Relaxed point defects in SrLa7GaAl7O24 (R3)

Each is one defect in a periodic cell, named by the atoms that it adds and removes. Nearby atoms may have rearranged, and its site needn't be the most stable one. Unless it was free, the lattice is the bulk crystal's, which may come from another functional.

One O vacancy (Al14Ga2La14O47Sr2), relaxed in r2SCAN:
79
Lattice="5.3872 -3.1103 8.7622 -5.3872 -3.1103 8.7622 0 0 -26.2867" pbc="T T T"
Ga -0.002 -0.009 -23.006
O 1.344 -2.078 -19.764
Al -2.704 -1.566 -18.613
Al 2.683 -1.708 -18.518
O -2.799 -3.077 -17.491
O -1.283 -0.872 -17.532
O 0.118 -1.576 -15.373
O -1.432 -3.764 -15.317
O 3.885 -3.758 -15.312
La 2.659 -1.561 -15.276
Al -0.01 -3.115 -14.225
O 1.438 -2.45 -13.185
O -3.887 -2.553 -12.988
O -1.317 -2.331 -13.01
O 1.307 -5.363 -10.968
La 0.113 -3.127 -10.959
O 2.8 -3.141 -10.99
La 5.298 -3.11 -10.953
O 1.309 -0.948 -10.944
Ga -0.011 -0.012 -9.871
O -1.349 -3.863 -8.92
O -3.944 -3.713 -8.868
O 1.419 -3.73 -8.784
O -0.148 -1.539 -8.68
Al -0.005 -3.1 -7.681
O 0.175 -4.629 -6.592
La 2.697 -4.643 -6.639
O 3.947 -2.444 -6.599
O 1.272 -2.202 -6.57
O -1.427 -2.496 -6.547
Al -2.72 -1.571 -5.469
O -1.276 -5.255 -4.362
La -0.052 -3.059 -4.403
O 2.517 -3.085 -4.413
O -1.3 -0.867 -4.385
O -2.794 -3.082 -4.346
Al 2.679 -4.516 -3.397
Al -2.701 -4.652 -3.295
O 1.299 -4.113 -2.171
O -1.418 -3.79 -2.165
La -2.688 -1.6 -2.197
O 0.108 -1.586 -2.234
O 3.869 -3.952 -2.123
Al -0.006 -3.109 -1.078
O -0.133 -4.653 0.022
La -2.683 -4.639 0.023
O -3.942 -2.451 0.022
O 1.425 -2.445 -0.032
O -1.297 -2.248 0.009
Sr 0.006 -0.015 0.011
La 2.686 -4.62 0.084
Al -0.006 -6.205 1.098
Al -2.69 -1.56 1.098
O 1.291 -5.34 2.169
La -5.359 -3.11 2.189
O -2.564 -3.109 2.203
La -0.031 -3.127 2.191
O 2.85 -3.137 2.159
O 1.299 -0.968 2.212
Al -2.691 -4.662 3.286
La 2.714 -1.62 4.298
Sr 0.009 -6.208 4.366
O -1.33 -3.981 4.404
O -4 -3.781 4.372
O 1.405 -3.739 4.351
La -2.711 -1.589 4.358
O -0.205 -1.583 4.41
Al -0.01 -3.114 5.458
O 3.928 -2.319 6.515
La -2.728 -4.607 6.583
O 0.181 -4.61 6.572
O -1.392 -2.463 6.617
O -1.314 -5.27 8.753
La -0.05 -3.125 8.784
O 2.518 -3.141 8.782
Al -2.718 -4.65 9.845
O 1.241 -4.024 10.941
O -0.097 -4.674 13.139
Al -0.007 -6.208 14.242
